Relaxed point defects in CaPb2Bi2 (R-3m)

Each is one defect in a periodic cell, named by the atoms that it adds and removes. Nearby atoms may have rearranged, and its site needn't be the most stable one. Unless it was free, the lattice is the bulk crystal's, which may come from another functional.

One interstitial H atom (Bi6Ca3HPb6), relaxed in r2SCAN with the lattice free:
16
Lattice="6.9718 4.0574 -0.0144 -6.9717 4.0574 -0.0145 0 5.3772 9.4324" pbc="T T T"
H -2.325 6.838 0.354
Bi 2.34 6.766 1.74
Bi -0.017 2.709 1.755
Bi -2.325 6.81 2.356
Pb -4.875 5.281 3.462
Pb 0.226 5.281 3.462
Pb 4.647 5.727 3.506
Pb -4.613 8.105 5.931
Pb -0.037 8.105 5.931
Pb 4.647 8.164 6.037
Bi 2.263 6.738 7.521
Bi 0.059 10.795 7.506
Bi -2.325 6.824 7.582
Ca 2.415 9.375 9.404
Ca 6.879 9.375 9.404
Ca -2.325 9.649 9.401
